Relaxed structures: Fm-3m Ag(111) on R3c BiAlO3(11-20)

11 cells of Ag(111) on 2 of BiAlO3(11-20), with [21-3] along [2-201]; the film is strained by +4.6% and −1.4% in the plane and −1.0% along its normal. The learned potential PET-MAD placed the film on the substrate, for up to three pairs of terminations. DFT then relaxed up to 6 Å on each side of the interface, with the rest of the substrate held and the rest of the film rigid, and the same atoms of each slab alone.

The strained slab of Fm-3m Ag(111) alone (Ag55), relaxed in r2SCAN+rVV10:
55
Lattice="0.0728 7.5934 0 -10.7756 0 0 0 0 22.4" pbc="T T F"
Ag -3.087 0.606 6.567
Ag -6.021 1.296 6.567
Ag -8.953 1.982 6.566
Ag -1.107 2.677 6.569
Ag -4.042 3.367 6.568
Ag -6.978 4.058 6.566
Ag -9.9 4.748 6.568
Ag -2.059 5.436 6.566
Ag -4.992 6.127 6.568
Ag -7.923 6.818 6.566
Ag -0.083 7.507 6.567
Ag -9.284 0.3 8.89
Ag -1.439 0.991 8.892
Ag -4.372 1.683 8.891
Ag -7.307 2.373 8.891
Ag -10.238 3.063 8.891
Ag -2.395 3.752 8.891
Ag -5.329 4.443 8.89
Ag -8.257 5.134 8.892
Ag -0.416 5.823 8.891
Ag -3.346 6.513 8.89
Ag -6.278 7.207 8.892
Ag -7.642 0.683 11.205
Ag -10.574 1.373 11.205
Ag -2.731 2.063 11.205
Ag -5.663 2.754 11.205
Ag -8.595 3.444 11.205
Ag -0.752 4.134 11.205
Ag -3.684 4.825 11.205
Ag -6.616 5.515 11.205
Ag -9.549 6.205 11.205
Ag -1.705 6.896 11.205
Ag -4.637 7.586 11.205
Ag -3.063 0.379 13.512
Ag -5.995 1.069 13.512
Ag -8.927 1.76 13.512
Ag -1.084 2.45 13.512
Ag -4.016 3.14 13.512
Ag -6.948 3.831 13.512
Ag -9.88 4.521 13.512
Ag -2.037 5.211 13.512
Ag -4.969 5.902 13.512
Ag -7.901 6.592 13.512
Ag -0.058 7.282 13.512
Ag -9.258 0.08 15.834
Ag -1.415 0.77 15.834
Ag -4.347 1.461 15.834
Ag -7.279 2.151 15.834
Ag -10.211 2.841 15.834
Ag -2.368 3.532 15.834
Ag -5.3 4.222 15.834
Ag -8.232 4.912 15.834
Ag -0.389 5.603 15.834
Ag -3.321 6.293 15.834
Ag -6.253 6.983 15.834

The interface (Ag55Al28Bi28O84), relaxed in r2SCAN+rVV10:
195
Lattice="0.0728 7.5934 0 -10.7756 0 0 0 0 43.2" pbc="T T F"
O -6.6 2.322 6.721
O -1.212 2.322 6.721
O -6.362 5.783 6.884
O -0.974 5.783 6.884
Bi -5.538 3.905 7.618
Bi -0.15 3.905 7.618
Bi -5.542 0.099 7.795
Bi -0.154 0.099 7.795
O -7.725 0.223 7.784
O -2.337 0.223 7.784
Al -7.655 2.039 8.183
Al -2.267 2.039 8.183
Al -7.65 5.962 8.223
Al -2.262 5.962 8.223
O -7.6 4.07 8.328
O -2.212 4.07 8.328
O -9.107 6.189 9.241
O -3.719 6.189 9.241
O -6.21 1.868 9.262
O -0.823 1.868 9.262
O -8.938 2.037 9.438
O -3.55 2.037 9.438
O -6.343 6.305 9.448
O -0.955 6.305 9.448
O -10.29 4.061 10.449
O -4.903 4.061 10.449
Al -10.466 2.127 10.658
Al -5.079 2.127 10.658
Bi -8.051 3.9 10.748
Bi -2.663 3.9 10.748
Al -10.407 5.93 10.663
Al -5.02 5.93 10.663
Bi -8.056 0.138 10.752
Bi -2.668 0.138 10.752
O -10.279 0.266 10.996
O -4.892 0.266 10.996
O -8.844 5.84 11.87
O -3.456 5.84 11.87
O -6.387 2.368 11.982
O -0.999 2.368 11.982
O -9.074 2.361 12.068
O -3.686 2.361 12.068
O -6.157 5.865 12.178
O -0.769 5.865 12.178
O -7.623 0.262 13.152
O -2.235 0.262 13.152
Bi -10.713 0.044 13.366
Bi -5.325 0.044 13.366
Al -7.752 2.116 13.366
Al -2.364 2.116 13.366
Bi -10.676 3.841 13.366
Bi -5.289 3.841 13.366
Al -7.716 5.913 13.366
Al -2.328 5.913 13.366
O -7.587 4.058 13.58
O -2.199 4.058 13.58
O -6.194 2.068 14.555
O -0.806 2.068 14.555
O -9.063 6.168 14.639
O -3.676 6.168 14.639
O -6.37 6.168 14.769
O -0.982 6.168 14.769
O -8.887 2.068 14.853
O -3.5 2.068 14.853
O -10.28 4.058 15.828
O -4.893 4.058 15.828
Bi -8.019 0.044 16.042
Bi -2.631 0.044 16.042
Al -10.446 2.116 16.042
Al -5.058 2.116 16.042
Bi -7.983 3.841 16.042
Bi -2.595 3.841 16.042
Al -10.41 5.913 16.042
Al -5.022 5.913 16.042
O -10.317 0.262 16.256
O -4.929 0.262 16.256
O -8.851 5.865 17.23
O -3.463 5.865 17.23
O -6.406 2.372 17.315
O -1.018 2.372 17.315
O -9.1 2.372 17.444
O -3.712 2.372 17.444
O -6.157 5.865 17.529
O -0.769 5.865 17.529
O -7.623 0.262 18.503
O -2.235 0.262 18.503
Bi -10.713 0.044 18.717
Bi -5.325 0.044 18.717
Al -7.752 2.116 18.717
Al -2.364 2.116 18.717
Bi -10.676 3.841 18.717
Bi -5.289 3.841 18.717
Al -7.716 5.913 18.717
Al -2.328 5.913 18.717
O -7.587 4.058 18.931
O -2.199 4.058 18.931
O -6.147 2.041 19.841
O -0.765 2.058 19.854
O -9.018 6.132 20.049
O -3.627 6.099 20.059
O -0.937 6.148 20.079
O -6.339 6.176 20.08
O -8.844 2.069 20.284
O -3.452 2.076 20.268
O -4.925 4.049 21.097
O -10.27 4.051 21.142
Bi -7.994 3.985 21.317
Bi -2.656 3.957 21.29
Bi -8.074 0.1 21.393
Bi -2.678 0.109 21.405
Al -10.497 2.147 21.416
Al -5.112 2.133 21.419
Al -10.454 5.916 21.434
Al -5.058 5.928 21.421
O -10.333 0.284 21.621
O -4.904 0.272 21.598
O -6.59 2.382 22.467
O -1.161 2.465 22.507
O -6.271 5.74 22.748
O -8.997 5.845 22.699
O -3.627 5.785 22.752
O -0.878 5.808 22.82
O -3.916 2.457 22.94
O -9.329 2.363 23.028
O -2.389 0.348 23.704
O -7.735 0.265 23.816
Al -2.347 2.203 23.849
Al -7.714 2.148 23.853
Al -2.287 5.741 23.932
Al -7.645 5.895 23.893
Bi -0.144 0.029 24.249
Bi -5.391 3.946 24.235
O -7.702 4.037 24.238
Bi -10.641 3.762 24.282
Bi -5.389 0.134 24.389
O -2.299 3.986 24.41
O -6.325 2.034 25.067
O -0.92 1.951 25.056
O -6.511 6.104 25.334
O -1.399 6.294 25.406
Ag -2.125 3.988 27.091
Ag -7.946 5.346 27.145
Ag -3.094 6.803 27.063
Ag -8.981 0.503 27.151
Ag -4.043 1.891 27.152
Ag -6.996 2.577 27.233
Ag -9.828 3.252 27.189
Ag -4.933 4.614 27.212
Ag 0.028 5.948 27.209
Ag -1.106 1.252 27.267
Ag -5.908 7.411 27.328
Ag -1.718 5.678 29.434
Ag -10.595 0.15 29.494
Ag -2.724 0.826 29.488
Ag -5.668 1.54 29.526
Ag -8.594 2.198 29.504
Ag -0.763 2.951 29.482
Ag -3.661 3.58 29.485
Ag -6.619 4.302 29.478
Ag -9.53 4.973 29.502
Ag -4.599 6.338 29.513
Ag -7.58 7.045 29.504
Ag -4.368 0.477 31.803
Ag -7.3 1.167 31.803
Ag -10.232 1.858 31.803
Ag -2.389 2.548 31.803
Ag -5.321 3.238 31.803
Ag -8.253 3.929 31.803
Ag -0.41 4.619 31.803
Ag -3.342 5.309 31.803
Ag -6.274 6 31.803
Ag -9.206 6.69 31.803
Ag -1.363 7.38 31.803
Ag -6.015 0.09 34.111
Ag -8.947 0.781 34.111
Ag -1.103 1.471 34.111
Ag -4.036 2.161 34.111
Ag -6.968 2.852 34.111
Ag -9.9 3.542 34.111
Ag -2.057 4.232 34.111
Ag -4.989 4.923 34.111
Ag -7.921 5.613 34.111
Ag -0.077 6.303 34.111
Ag -3.01 6.994 34.111
Ag -10.595 0.389 36.433
Ag -2.751 1.08 36.433
Ag -5.684 1.77 36.433
Ag -8.616 2.46 36.433
Ag -0.772 3.151 36.433
Ag -3.705 3.841 36.433
Ag -6.637 4.531 36.433
Ag -9.569 5.221 36.433
Ag -1.726 5.912 36.433
Ag -4.658 6.602 36.433
Ag -7.59 7.292 36.433

The interface (Ag55Al28Bi28O84), relaxed in r2SCAN+rVV10:
195
Lattice="0.0728 7.5934 0 -10.7756 0 0 0 0 43.2" pbc="T T F"
O -6.263 5.861 6.837
O -0.875 5.861 6.837
O -9.549 2.212 6.992
O -4.161 2.212 6.992
Bi -5.444 0.047 7.739
Bi -0.056 0.047 7.739
O -7.594 0.384 7.709
O -2.206 0.384 7.709
Al -8.064 2.104 8.031
Al -2.676 2.104 8.031
Bi -10.579 3.829 7.957
Bi -5.191 3.829 7.957
O -7.77 3.985 8.052
O -2.383 3.985 8.052
Al -7.569 5.832 8.078
Al -2.182 5.832 8.078
O -6.21 2.132 9.072
O -0.822 2.132 9.072
O -9.052 6.189 9.117
O -3.665 6.189 9.117
O -6.391 6.183 9.435
O -1.003 6.183 9.435
O -8.891 2.035 9.618
O -3.503 2.035 9.618
O -10.261 4.073 10.385
O -4.873 4.073 10.385
Bi -8.012 0.033 10.631
Bi -2.624 0.033 10.631
Al -10.481 2.102 10.622
Al -5.094 2.102 10.622
Al -10.412 5.932 10.634
Al -5.024 5.932 10.634
Bi -7.989 3.825 10.702
Bi -2.601 3.825 10.702
O -10.33 0.254 10.881
O -4.942 0.254 10.881
O -8.849 5.852 11.812
O -3.461 5.852 11.812
O -6.426 2.374 11.901
O -1.038 2.374 11.901
O -9.129 2.416 12.099
O -3.741 2.416 12.099
O -6.157 5.865 12.138
O -0.769 5.865 12.138
O -7.623 0.262 13.112
O -2.235 0.262 13.112
Bi -10.713 0.044 13.326
Bi -5.325 0.044 13.326
Al -7.752 2.116 13.326
Al -2.364 2.116 13.326
Bi -10.676 3.841 13.326
Bi -5.289 3.841 13.326
Al -7.716 5.913 13.326
Al -2.328 5.913 13.326
O -7.587 4.058 13.54
O -2.199 4.058 13.54
O -6.194 2.068 14.515
O -0.806 2.068 14.515
O -9.063 6.168 14.599
O -3.676 6.168 14.599
O -6.37 6.168 14.729
O -0.982 6.168 14.729
O -8.887 2.068 14.813
O -3.5 2.068 14.813
O -10.28 4.058 15.788
O -4.893 4.058 15.788
Bi -8.019 0.044 16.002
Bi -2.631 0.044 16.002
Al -10.446 2.116 16.002
Al -5.058 2.116 16.002
Bi -7.983 3.841 16.002
Bi -2.595 3.841 16.002
Al -10.41 5.913 16.002
Al -5.022 5.913 16.002
O -10.317 0.262 16.216
O -4.929 0.262 16.216
O -8.851 5.865 17.191
O -3.463 5.865 17.191
O -6.406 2.372 17.275
O -1.018 2.372 17.275
O -9.1 2.372 17.404
O -3.712 2.372 17.404
O -6.157 5.865 17.489
O -0.769 5.865 17.489
O -7.623 0.262 18.464
O -2.235 0.262 18.464
Bi -10.713 0.044 18.678
Bi -5.325 0.044 18.678
Al -7.752 2.116 18.678
Al -2.364 2.116 18.678
Bi -10.676 3.841 18.678
Bi -5.289 3.841 18.678
Al -7.716 5.913 18.678
Al -2.328 5.913 18.678
O -7.587 4.058 18.892
O -2.199 4.058 18.892
O -6.156 2.038 19.818
O -0.766 2.038 19.814
O -9.094 6.214 19.918
O -3.698 6.194 19.926
O -6.376 6.194 20.128
O -0.988 6.186 20.131
O -8.875 2.054 20.218
O -3.486 2.072 20.212
O -10.336 4.06 21.099
O -4.981 4.058 21.113
Bi -8.003 0.092 21.302
Bi -2.608 0.088 21.3
Bi -2.607 3.855 21.334
Al -10.494 2.158 21.395
Al -5.104 2.159 21.397
Bi -7.982 3.834 21.365
Al -10.424 5.904 21.401
Al -5.042 5.901 21.403
O -10.284 0.284 21.689
O -4.866 0.282 21.657
O -6.598 2.195 22.409
O -1.224 2.291 22.38
O -8.858 5.806 22.427
O -3.487 5.82 22.457
O -9.231 2.489 22.929
O -3.842 2.479 22.917
O -6.146 6.027 23.037
O -0.763 5.971 23.05
O -8.047 0.291 23.846
O -2.633 0.3 23.809
Al -2.249 2.137 23.825
Al -7.635 2.119 23.85
Al -7.814 5.865 23.873
Al -2.447 5.883 23.905
Bi -4.943 0.095 24.029
Bi -10.326 0.059 24.105
O -7.49 4.06 24.153
O -2.158 4.083 24.264
Bi -10.666 3.911 24.467
Bi -5.276 3.888 24.556
O -0.869 1.969 24.982
O -6.354 1.986 25.144
O -9.153 5.944 25.089
O -3.784 6.062 25.144
Ag -2.238 4.596 27.032
Ag -6.268 0.533 27.111
Ag -7.29 3.297 27.08
Ag -5.287 5.328 27.142
Ag -8.153 6.079 27.118
Ag -3.238 7.391 27.079
Ag -9.214 1.222 27.178
Ag -1.355 1.827 27.152
Ag -4.23 2.583 27.175
Ag -0.337 6.675 27.16
Ag -10.136 3.945 27.267
Ag -7.891 0.125 29.429
Ag -2.985 1.477 29.418
Ag -5.935 2.216 29.444
Ag -3.943 4.285 29.434
Ag -6.897 4.963 29.41
Ag -1.991 6.319 29.413
Ag -4.906 7.051 29.408
Ag -0.076 0.811 29.458
Ag -8.832 2.881 29.465
Ag -1.049 3.576 29.457
Ag -9.8 5.667 29.484
Ag -1.707 0.458 31.751
Ag -4.639 1.148 31.751
Ag -7.572 1.838 31.751
Ag -10.504 2.529 31.751
Ag -2.66 3.219 31.751
Ag -5.593 3.909 31.751
Ag -8.525 4.599 31.751
Ag -0.681 5.29 31.751
Ag -3.614 5.98 31.751
Ag -6.546 6.67 31.751
Ag -9.478 7.361 31.751
Ag -3.354 0.071 34.058
Ag -6.286 0.761 34.058
Ag -9.219 1.452 34.058
Ag -1.375 2.142 34.058
Ag -4.307 2.832 34.058
Ag -7.239 3.522 34.058
Ag -10.172 4.213 34.058
Ag -2.328 4.903 34.058
Ag -5.261 5.593 34.058
Ag -8.193 6.284 34.058
Ag -0.349 6.974 34.058
Ag -7.935 0.37 36.38
Ag -0.091 1.06 36.38
Ag -3.023 1.751 36.38
Ag -5.955 2.441 36.38
Ag -8.888 3.131 36.38
Ag -1.044 3.821 36.38
Ag -3.976 4.512 36.38
Ag -6.909 5.202 36.38
Ag -9.841 5.892 36.38
Ag -1.997 6.583 36.38
Ag -4.929 7.273 36.38
